Relaxed structures from a DFT study of randomly placed Si atoms on Pt sites in PtSi (Pnma); 6.0 per 100 lattice sites, or 12% of the Pt sites

They can include metastable forms, forms that only their symmetry keeps from distorting, and reference structures, such as a clean host or a free molecule. Many lattices were held, and may come from another functional. Learned potentials proposed many of the starting structures, and made any amorphous part.

A periodic cell (88 Pt and 112 Si atoms), relaxed in PBEsol with the lattice free:
200
Lattice="5.5729 3.6413 -11.9441 11.0801 7.2833 5.9407 5.5846 -14.6263 -0.0132" pbc="T T T"
Si 7.415 -0.927 -11.621
Pt 11.099 -6.171 -10.668
Pt 11.078 -10.214 -10.637
Pt 8.263 -2.728 -10.294
Pt 8.205 1.073 -10.329
Si 8.491 5.109 -10.302
Si 10.216 -8.225 -9.511
Si 10.093 -0.888 -9.543
Si 10.086 2.69 -9.473
Si 9.927 -4.438 -9.411
Si 4.554 2.56 -9.439
Si 10.33 6.586 -9.386
Si 6.45 -2.688 -8.677
Si 12.213 -10.159 -8.478
Si 12.073 -2.75 -8.468
Si 12.059 0.878 -8.476
Si 17.76 -6.478 -8.352
Si 12.117 -6.325 -8.449
Si 6.457 0.917 -8.434
Si 12.073 4.474 -8.345
Pt 13.918 -8.273 -8.009
Pt 8.24 -0.896 -8.047
Pt 8.268 2.603 -7.872
Pt 8.401 -8.233 -7.823
Pt 13.909 -4.625 -7.791
Pt 13.879 -0.964 -7.806
Pt 13.899 2.668 -7.781
Si 8.288 -4.661 -7.669
Pt 14.205 6.442 -7.664
Pt 16.76 2.606 -7.275
Pt 11.176 -8.204 -7.198
Pt 16.684 -4.664 -7.134
Pt 11.109 -4.528 -7.131
Pt 5.476 -0.962 -7.141
Pt 16.708 -1.021 -7.139
Pt 11.081 -0.933 -7.128
Pt 11.034 2.643 -7.092
Pt 5.546 2.749 -7.034
Pt 11.131 6.287 -7.042
Si 9.286 -2.699 -6.746
Si 15.206 4.422 -6.681
Si 9.295 4.51 -6.729
Si 9.369 -10.047 -6.521
Si 14.877 -6.467 -6.52
Si 9.365 -6.426 -6.464
Si 14.859 -2.781 -6.492
Si 20.523 -2.824 -6.461
Si 9.301 0.781 -6.531
Si 14.871 0.849 -6.492
Si 3.762 0.958 -6.354
Si 14.941 8.356 -6.322
Si 18.559 -0.988 -5.66
Si 12.967 -8.228 -5.594
Si 7.342 -1.023 -5.634
Si 7.442 -8.306 -5.503
Si 12.895 -4.598 -5.479
Si 18.455 -4.535 -5.477
Si 12.858 -0.956 -5.485
Si 7.395 2.523 -5.532
Si 12.869 2.616 -5.499
Si 18.46 2.641 -5.511
Si 12.941 6.473 -5.509
Si 7.389 -4.705 -5.37
Pt 11.128 -9.918 -4.869
Pt 5.62 -6.428 -4.873
Pt 5.581 -2.81 -4.893
Pt 16.707 0.89 -4.921
Si 16.856 8.115 -4.861
Pt 16.627 -6.455 -4.829
Pt 11.141 -6.397 -4.848
Pt 16.63 -2.808 -4.848
Pt 5.582 0.922 -4.781
Pt 11.102 0.885 -4.81
Pt 10.885 -2.773 -4.75
Pt 10.658 4.443 -4.678
Si 8.417 -2.809 -4.466
Si 8.211 4.446 -4.484
Si 15.78 4.607 -4.473
Si 13.399 4.545 -4.265
Pt 8.403 -10.183 -4.16
Pt 13.891 -6.435 -4.161
Pt 13.808 -2.769 -4.17
Pt 19.393 -2.704 -4.182
Pt 8.354 0.689 -4.214
Pt 19.462 0.713 -4.221
Pt 8.379 -6.534 -4.084
Pt 13.866 0.838 -4.133
Pt 13.762 8.298 -4.118
Pt 2.895 0.552 -3.994
Si 4.684 -4.583 -3.554
Si 15.672 -0.953 -3.557
Si 10.174 -8.226 -3.479
Si 15.66 -4.598 -3.519
Si 4.758 -1.041 -3.486
Si 15.631 2.51 -3.461
Si 4.795 2.834 -3.527
Si 10.056 6.42 -3.451
Si 15.534 6.666 -3.466
Si 10.122 -4.702 -3.443
Si 10.122 -0.881 -3.419
Si 9.925 2.54 -3.346
Si 12.316 -9.859 -2.624
Si 6.592 -9.843 -2.593
Si 6.936 -2.731 -2.583
Si 17.647 0.743 -2.619
Si 6.594 -6.371 -2.468
Si 12.126 -6.375 -2.502
Si 17.586 -6.422 -2.478
Si 12.07 -2.806 -2.512
Si 17.673 -2.793 -2.508
Si 12.076 0.822 -2.477
Si 6.619 0.853 -2.473
Si 11.985 4.447 -2.425
Si 8.634 -12.012 -1.922
Pt 2.898 -4.59 -1.921
Pt 19.468 -4.572 -1.85
Pt 13.919 -4.541 -1.852
Si 2.615 -0.977 -1.897
Pt 13.89 -0.966 -1.876
Pt 8.398 -8.36 -1.833
Pt 13.89 -8.078 -1.753
Pt 13.905 2.597 -1.779
Pt 8.372 -4.713 -1.745
Pt 8.367 -0.805 -1.69
Pt 13.785 6.547 -1.75
Si 5.783 -11.736 -1.545
Si 8.378 2.891 -1.537
Pt 16.891 2.658 -1.32
Pt 5.918 2.887 -1.299
Pt 11.142 -8.145 -1.179
Pt 11.141 -4.603 -1.166
Pt 16.71 -4.599 -1.158
Pt 5.638 -4.456 -1.244
Pt 11.129 -1.054 -1.158
Pt 16.694 -0.974 -1.211
Pt 5.609 -0.937 -1.188
Pt 11.058 6.316 -1.167
Pt 5.58 -8.103 -1.131
Pt 11.136 2.568 -1.127
Si 3.812 -6.361 -0.569
Si 3.777 -2.682 -0.644
Si 3.861 0.746 -0.647
Si 14.836 4.52 -0.605
Si 9.334 -10.154 -0.53
Si 14.874 -6.315 -0.458
Si 9.271 -2.774 -0.509
Si 14.877 -2.745 -0.538
Si 14.904 0.815 -0.527
Si 9.326 -6.507 -0.448
Si 9.267 0.988 -0.376
Si 9.244 4.718 -0.396
Si 7.36 -8.215 0.505
Si 18.542 -4.721 0.501
Si 7.325 -4.604 0.531
Si 12.896 -4.587 0.523
Si 12.92 -0.983 0.486
Si 12.945 2.656 0.5
Si 12.87 6.28 0.47
Si 6.77 -11.818 0.56
Si 12.907 -8.196 0.562
Si 7.32 -0.891 0.591
Si 1.894 -0.494 0.599
Si 7.296 2.741 0.746
Pt 16.759 -6.484 1.022
Pt 16.698 -2.704 1.041
Pt 11.148 -9.943 1.06
Pt 5.538 -6.296 1.148
Pt 11.083 -2.85 1.105
Pt 5.503 -2.735 1.117
Pt 11.119 0.738 1.116
Pt 11.1 4.498 1.098
Pt 11.114 -6.406 1.173
Pt 5.399 0.972 1.266
Pt 8.337 -10.054 1.757
Pt 8.289 -2.773 1.849
Pt 13.9 -2.77 1.833
Pt 13.929 0.849 1.796
Pt 13.87 4.521 1.786
Pt 8.322 -6.431 1.88
Pt 13.886 -6.373 1.897
Pt 8.283 0.883 1.987
Pt 8.347 4.614 1.959
Si 15.703 -4.612 2.155
Si 10.153 2.641 2.329
Si 10.115 -1.037 2.447
Si 15.71 -0.946 2.441
Si 10.098 -8.237 2.474
Si 10.109 -4.602 2.498
Si 10.119 6.399 2.459
Si 17.631 -6.357 3.311
Si 12.124 0.859 3.426
Si 12.048 4.467 3.426
Si 12.098 -6.453 3.519
Si 12.148 -2.892 3.456
Pt 13.922 -0.913 4.079
Pt 13.924 -8.189 4.179
Pt 14.363 -4.544 4.166
Si 11.141 2.687 4.627
Pt 11.232 6.46 4.683
Si 14.901 -2.618 5.482

A periodic cell (88 Pt and 112 Si atoms), relaxed in PBEsol with the lattice free:
200
Lattice="-5.4796 3.6634 12.0842 10.8815 -7.311 6.0009 10.9441 11.0441 -0.0238" pbc="T T T"
Si 7.273 6.548 0.44
Pt 5.537 4.582 1.108
Pt 10.903 8.299 1.071
Si 8.235 4.633 1.428
Pt 2.744 0.912 1.883
Pt 13.617 8.247 1.901
Pt 8.1 8.359 1.853
Si 4.457 2.773 2.285
Si 9.926 10.18 2.253
Si 4.446 -0.88 2.539
Si 9.844 2.771 2.523
Si 4.522 6.302 2.542
Si 9.914 6.57 2.492
Si 6.68 4.673 3.348
Si 6.382 0.857 3.446
Si 0.975 1.011 3.497
Si 11.819 4.627 3.528
Si 11.797 8.217 3.472
Si 6.374 8.298 3.527
Si 6.379 -2.8 3.683
Pt 8.136 -0.985 4.058
Pt 13.598 2.825 4.096
Pt 8.161 6.589 4.119
Pt 8.137 -4.496 4.231
Pt 2.666 -0.96 4.248
Pt 8.079 2.729 4.19
Pt 13.612 6.457 4.205
Pt 8.384 10.321 4.236
Pt 2.939 2.718 4.31
Si 5.453 2.814 4.426
Si 10.922 10.16 4.477
Pt 16.371 6.304 4.848
Pt 5.432 -0.906 4.898
Pt 10.877 -0.836 4.892
Pt 0.045 2.807 4.878
Pt 10.83 2.788 4.863
Pt 16.321 2.887 4.925
Pt 5.477 6.412 4.859
Pt 10.871 6.404 4.915
Si 14.625 0.954 5.256
Si 9.096 0.862 5.375
Si 9.068 4.637 5.371
Si 20.054 4.632 5.435
Si 9.258 8.371 5.379
Si 9.15 -2.692 5.533
Si 14.561 4.621 5.529
Si 14.537 8.274 5.499
Si 3.65 0.8 5.587
Si 3.863 4.592 5.632
Si 9.193 12.146 5.582
Si 6.829 2.802 6.379
Si 7.303 6.442 6.445
Si 7.215 -4.504 6.55
Si 12.641 -4.541 6.508
Si 1.411 -0.927 6.511
Si 7.207 -0.869 6.497
Si 12.683 -0.934 6.455
Si 1.811 2.735 6.541
Si 12.628 2.851 6.47
Si 7.289 10.142 6.516
Si 18.104 2.863 6.57
Si 1.812 6.333 6.558
Si 12.601 6.465 6.587
Pt 10.896 -6.3 7.081
Pt 5.369 -2.919 7.111
Pt 10.914 -2.731 7.197
Pt 10.795 4.533 7.238
Pt 16.375 4.62 7.217
Pt -0.014 4.709 7.178
Pt 5.465 8.368 7.245
Pt 5.465 0.881 7.251
Pt 10.734 0.895 7.254
Pt 0.03 1.043 7.252
Pt 16.059 0.959 7.302
Pt 10.723 8.187 7.324
Pt 5.625 4.733 7.398
Si 13.578 0.968 7.496
Si 8.102 1.117 7.564
Si 8.196 4.531 7.632
Si 8.196 8.254 7.656
Pt 2.706 8.151 7.838
Pt 13.57 8.367 7.845
Pt 13.645 -2.721 7.851
Pt 8.169 -2.601 7.877
Pt 2.735 0.902 7.892
Pt 2.795 4.481 7.868
Pt 13.596 4.63 7.866
Pt 19.112 4.742 7.853
Pt 8.236 11.918 7.928
Si 4.451 -1.004 8.324
Si -1.059 2.858 8.442
Si 9.92 -4.531 8.52
Si 4.606 2.772 8.52
Si 15.348 6.43 8.502
Si 4.527 10.13 8.521
Si 9.977 10.195 8.529
Si 9.955 -0.935 8.596
Si 9.89 2.722 8.572
Si 15.35 2.89 8.584
Si 9.767 6.322 8.604
Si 4.591 6.547 8.574
Si 12.172 0.905 9.44
Si 6.349 -2.781 9.452
Si 6.657 0.989 9.506
Si 0.976 4.547 9.506
Si 11.858 8.221 9.514
Si 11.909 -2.698 9.58
Si 0.993 0.836 9.58
Si 11.803 4.58 9.561
Si 17.359 4.664 9.554
Si 0.978 8.243 9.559
Si 6.69 8.291 9.564
Si 6.471 11.975 9.598
Si 6.576 4.654 9.689
Pt 2.763 6.317 10.105
Pt 13.599 6.431 10.142
Pt 2.716 10.071 10.055
Pt 8.154 -4.467 10.195
Pt 2.903 -0.841 10.209
Pt 2.815 2.84 10.202
Pt 8.153 -0.955 10.288
Pt 13.656 -1 10.265
Pt 13.614 2.894 10.281
Pt 8.212 10.209 10.323
Pt -2.473 2.657 10.434
Pt 8.209 2.822 10.379
Si 5.508 -0.853 10.53
Pt 8.179 6.373 10.474
Si 0.035 2.667 10.719
Pt 10.899 2.632 10.801
Pt 10.961 9.995 10.817
Pt 10.931 -0.8 10.873
Pt 5.518 2.769 10.89
Pt 16.405 2.802 10.875
Pt 0.007 6.389 10.851
Pt 10.896 6.461 10.879
Pt 16.354 6.478 10.889
Pt 5.469 10.122 10.872
Pt 5.579 13.828 10.913
Pt 5.469 6.576 10.954
Si 3.712 8.264 11.31
Si 14.649 8.264 11.404
Si 3.699 1.04 11.544
Si 14.623 0.955 11.498
Si 3.8 4.611 11.493
Si 3.679 11.859 11.54
Si 9.122 -2.712 11.561
Si 9.089 0.87 11.553
Si -1.812 4.651 11.588
Si 14.577 4.685 11.594
Si 9.136 8.32 11.594
Si 9.392 4.557 11.719
Si 9.337 11.85 11.765
Si 1.718 2.856 12.447
Si 1.805 -1.019 12.477
Si 6.824 -0.937 12.536
Si 1.796 6.396 12.456
Si 12.701 6.571 12.496
Si 7.138 -4.572 12.624
Si 12.626 2.709 12.556
Si 7.183 10.14 12.615
Si -3.669 2.711 12.662
Si 7.2 2.757 12.659
Si 7.192 6.428 12.717
Pt 10.86 1.015 13.224
Pt -0.021 4.579 13.175
Pt 16.329 4.635 13.229
Pt 5.369 1.098 13.306
Pt 5.404 4.689 13.273
Pt 5.271 8.318 13.341
Pt 10.908 8.354 13.272
Pt 5.273 -2.783 13.413
Si 0.013 0.99 13.502
Si 10.898 4.7 13.561
Si 13.757 8.306 13.691
Pt 2.485 0.916 13.761
Pt 13.391 4.653 13.836
Pt 8.082 -2.711 13.889
Pt 8.113 0.792 13.856
Pt 2.686 4.618 13.864
Pt 8.098 8.318 13.934
Pt 8.117 4.541 13.967
Si 9.89 -0.859 14.525
Si 4.372 -0.773 14.549
Si 9.929 2.783 14.583
Si 4.425 2.859 14.584
Si 15.329 6.345 14.647
Si 9.956 6.581 14.631
Si 9.937 10.14 14.614
Si 12.097 8.276 15.516
Si 6.386 -2.728 15.632
Si 6.356 0.974 15.583
Si 6.373 4.633 15.635
Si 11.828 4.644 15.804
Pt 8.128 -0.912 16.221
Pt 8.146 2.64 16.178
Pt 13.571 6.373 16.329
Pt 5.394 -0.848 16.888
Pt 10.869 2.763 16.988
Si 9.125 0.902 17.558

A periodic cell (88 Pt and 112 Si atoms), relaxed in PBEsol with the lattice free:
200
Lattice="-11.1765 -3.759 -5.8961 -5.5986 7.2479 11.9743 0.1741 14.5579 -5.9412" pbc="T T T"
Pt -8.195 11.755 -10.057
Si -10.127 4.435 -8.383
Si -10.019 7.993 -8.448
Si -9.978 11.807 -8.431
Pt -8.235 6.206 -7.77
Pt -8.199 9.89 -7.664
Si -10.936 9.902 -7.454
Pt -5.424 10.039 -7.096
Pt -11.144 2.737 -6.974
Pt -11.067 6.248 -7.026
Si -5.665 13.42 -6.999
Pt -10.894 13.548 -6.975
Si -7.38 4.349 -6.49
Si -7.317 8.056 -6.444
Si -12.724 11.851 -6.297
Si -7.461 11.579 -6.106
Si -9.332 -0.997 -5.608
Si -3.601 10.135 -5.529
Si -9.315 2.591 -5.402
Si -9.276 6.251 -5.385
Si -9.713 9.822 -5.437
Si -3.594 13.723 -5.392
Si -9.167 13.322 -5.244
Pt -11.109 -2.792 -4.859
Pt -5.601 4.448 -4.866
Pt -5.505 8.141 -4.863
Pt -5.388 11.953 -4.887
Pt -11.204 0.826 -4.744
Pt -11.13 4.465 -4.705
Pt -11.072 7.878 -4.634
Pt -11.023 11.805 -4.561
Si -2.699 8.275 -4.458
Pt -8.429 0.72 -4.141
Pt -8.348 4.422 -4.059
Pt -8.337 8.121 -4.135
Pt -2.593 11.889 -4.071
Pt -2.496 15.536 -4.093
Pt -13.786 11.857 -4.025
Pt -8.198 15.136 -4.021
Pt -13.833 15.464 -4.01
Pt -8.405 11.153 -3.779
Si -0.795 13.657 -3.761
Si -6.609 6.338 -3.698
Si -6.286 10.02 -3.602
Si -6.612 -1.081 -3.483
Si -6.292 13.698 -3.462
Si -12.103 -1 -3.41
Si -12.103 2.609 -3.397
Si -6.56 2.711 -3.363
Si -12.355 6.165 -3.413
Si -12.022 9.84 -3.409
Si -0.856 10.126 -3.403
Si -1.021 6.426 -3.34
Si -11.993 13.649 -3.311
Si -4.259 8.182 -2.631
Si -4.625 4.46 -2.509
Si -4.381 11.861 -2.47
Si -4.302 15.657 -2.478
Si -10.12 0.777 -2.394
Si -10.12 4.42 -2.411
Si -10.086 7.998 -2.356
Si -9.965 15.309 -2.367
Si -10.22 11.71 -2.234
Si -4.629 0.733 -2.047
Pt -8.362 2.625 -1.761
Pt -2.828 2.659 -1.822
Pt -2.809 6.274 -1.754
Pt -13.838 9.924 -1.8
Pt -2.669 10.065 -1.763
Pt -2.241 13.755 -1.766
Pt -8.256 -1.059 -1.682
Pt -8.001 6.463 -1.665
Pt -8.065 13.251 -1.71
Pt -13.818 13.633 -1.736
Si -5.474 6.407 -1.514
Si -7.812 10.651 -1.492
Si -13.401 6.235 -1.378
Pt -5.439 9.9 -1.284
Pt -5.124 13.829 -1.236
Pt -11.117 2.597 -1.096
Pt -10.869 6.179 -1.051
Pt -11.116 9.811 -1.075
Pt -11.007 17.125 -1.068
Pt -5.582 2.762 -1.041
Pt -11.018 13.598 -0.976
Pt -5.369 17.387 -1.045
Si -1.779 0.903 -0.52
Si -1.811 4.504 -0.48
Si -1.791 8.152 -0.528
Si -1.607 11.818 -0.478
Si -7.164 15.266 -0.49
Si -12.93 0.791 -0.38
Si -7.358 0.88 -0.374
Si -7.343 4.459 -0.413
Si -7.209 8.339 -0.411
Si -12.975 11.73 -0.442
Si -12.84 15.411 -0.407
Si -6.267 12.003 -0.319
Si -13.024 4.269 -0.24
Si -12.99 8.197 -0.209
Si -9.192 9.812 0.321
Si -4.108 6.332 0.442
Si -3.737 2.765 0.539
Si -9.147 13.691 0.509
Si -3.496 13.791 0.483
Si -9.212 17.278 0.522
Si -9.316 2.499 0.593
Si -9.174 6.271 0.599
Si -3.663 10.003 0.59
Si -14.843 13.456 0.614
Si -14.799 17.15 0.622
Si -3.572 17.377 0.551
Si -14.869 9.632 0.704
Pt -5.517 1.076 1.24
Pt -11.118 4.306 1.193
Pt -11.041 8.125 1.21
Pt -11.306 11.683 1.244
Pt -16.588 15.225 1.194
Pt -5.371 15.463 1.175
Pt -11.182 0.873 1.259
Pt -5.587 4.542 1.295
Pt -5.443 8.409 1.28
Pt -11.057 15.366 1.262
Pt -2.709 7.916 1.705
Si -8.797 11.7 1.669
Pt -2.654 11.943 1.708
Pt -2.791 4.577 1.836
Pt -8.253 15.521 1.825
Pt -8.347 4.339 1.879
Pt -8.241 8.091 1.931
Pt -14.062 11.537 1.904
Si -6.429 11.879 1.949
Pt -13.81 15.328 1.928
Pt -8.262 19.082 1.912
Pt -14.077 4.677 2.064
Pt -14.086 7.626 2.134
Si -11.983 6.231 2.322
Si -6.52 6.403 2.538
Si -12.198 9.818 2.536
Si -12.078 13.522 2.535
Si -6.412 17.22 2.528
Si -12.201 2.64 2.582
Si -6.55 2.711 2.617
Si -12.059 17.191 2.592
Si -6.589 13.993 2.786
Si -6.534 9.808 2.979
Si -4.416 12.077 3.315
Si -10.132 4.331 3.503
Si -4.418 7.965 3.483
Si -10.141 8.063 3.525
Si -10.213 11.603 3.512
Si -10.072 15.503 3.528
Si -4.381 15.485 3.531
Si -4.447 19.06 3.542
Si -15.924 4.349 3.637
Si -4.552 4.586 3.561
Si -15.925 8.131 3.639
Si -10.045 19.092 3.557
Pt -2.717 2.777 4.145
Pt -8.235 17.185 4.116
Pt -8.35 2.503 4.161
Pt -14.008 2.705 4.204
Pt -8.378 6.158 4.162
Si -13.675 6.309 4.216
Pt -2.725 6.302 4.152
Pt -13.959 9.69 4.221
Si -8.56 13.332 4.171
Pt -8.438 9.75 4.372
Si -4.601 10.046 4.45
Pt -11.225 6.167 4.68
Pt -10.989 13.591 4.796
Pt -5.589 6.376 4.907
Pt -11.209 9.877 4.875
Pt -5.391 13.756 4.927
Pt -5.446 17.229 4.861
Pt -5.428 20.804 4.907
Si -7.319 15.234 5.236
Si -12.978 4.394 5.528
Si -7.409 4.412 5.509
Si -7.373 11.719 5.473
Si -7.259 18.99 5.519
Si -7.49 7.97 5.616
Si -12.698 8.058 5.69
Si -9.451 6.204 6.426
Si -9.268 13.578 6.538
Si -3.808 6.506 6.568
Si -9.391 9.978 6.576
Si -4.479 9.941 6.722
Pt -11.204 4.392 7.12
Pt -5.629 4.47 7.192
Pt -5.712 11.977 7.236
Pt -5.822 8.019 7.309
Pt -5.814 15.495 7.254
Si -11.169 8.092 7.609
Pt -8.743 8.037 7.873
Pt -8.431 11.763 7.89
Si -6.671 9.983 8.458
Si -6.654 6.203 8.576
Pt -8.41 6.296 10.232
Pt -5.639 10.019 10.768
